Relaxed point defects in Te6Ca8As4MgCd3 (Pm)

Each is one defect in a periodic cell, named by the atoms that it adds and removes. Nearby atoms may have rearranged, and its site needn't be the most stable one. Unless it was free, the lattice is the bulk crystal's, which may come from another functional.

One Te vacancy (As16Ca32Cd12Mg4Te23), relaxed in r2SCAN+rVV10:
87
Lattice="7.6646 -8.8577 0.0004 7.6646 8.8577 0.0004 0.0073 0 18.1903" pbc="T T T"
Te 7.652 -4.404 0.028
Te 3.829 -2.21 0.026
Te 11.495 -2.214 0.015
Te 0.025 0 0.027
Te 7.653 0 0.021
Te 3.829 2.21 0.026
Te 11.495 2.214 0.015
Te 7.652 4.404 0.028
Ca 6.394 -6.641 1.854
Ca 10.211 -4.421 1.863
Ca 6.353 -2.163 1.897
Ca 2.608 0 1.901
Ca 10.219 0 1.861
Ca 6.353 2.163 1.897
Ca 10.211 4.421 1.863
Ca 6.394 6.641 1.854
Te 8.95 -6.651 3.714
Te 5.12 -4.416 3.706
Te 8.912 -2.203 3.714
Te 12.784 0 3.705
Te 8.912 2.203 3.714
Te 5.12 4.416 3.706
Te 8.95 6.651 3.714
Ca 11.483 -2.216 5.533
Ca 3.869 -2.149 5.49
Ca 3.869 2.149 5.49
Ca 11.483 2.216 5.533
Ca 7.683 -4.436 5.59
Ca 0.01 0 5.59
Ca 7.622 0 5.565
Ca 7.683 4.436 5.59
As 10.278 -4.444 7.232
As 2.616 0 7.233
As 10.257 0 7.24
As 10.278 4.444 7.232
As 6.343 -6.644 7.272
As 6.345 -2.21 7.262
As 6.345 2.21 7.262
As 6.343 6.644 7.272
Cd 8.948 -6.647 8.118
Cd 8.946 -2.223 8.115
Cd 8.946 2.223 8.115
Cd 8.948 6.647 8.118
Mg 5.117 -4.423 8.173
Mg 5.121 0 8.177
Mg 12.774 0 8.178
Mg 5.117 4.423 8.173
Cd 10.209 -4.43 10.033
Cd 2.543 0 10.042
Cd 10.205 0 10.037
Cd 10.209 4.43 10.033
Cd 6.402 -6.643 10.051
Cd 6.406 -2.215 10.05
Cd 6.406 2.215 10.05
Cd 6.402 6.643 10.051
As 5.111 -4.428 10.913
As 5.112 0 10.913
As 12.774 0 10.917
As 5.111 4.428 10.913
As 8.948 -6.643 10.969
As 8.949 -2.216 10.969
As 8.949 2.216 10.969
As 8.948 6.643 10.969
Ca 7.662 -4.428 12.639
Ca 3.841 -2.214 12.635
Ca 11.507 -2.215 12.636
Ca 7.664 0 12.638
Ca 15.324 0 12.641
Ca 3.841 2.214 12.635
Ca 11.507 2.215 12.636
Ca 7.662 4.428 12.639
Te 6.391 -6.641 14.503
Te 10.225 -4.431 14.498
Te 6.389 -2.213 14.499
Te 2.555 0 14.498
Te 10.226 0 14.499
Te 6.389 2.213 14.499
Te 10.225 4.431 14.498
Te 6.391 6.641 14.503
Ca 8.946 -2.214 16.347
Ca 5.108 0 16.344
Ca 8.946 2.214 16.347
Ca 8.943 -6.637 16.356
Ca 5.114 -4.426 16.352
Ca 12.788 0 16.355
Ca 5.114 4.426 16.352
Ca 8.943 6.637 16.356
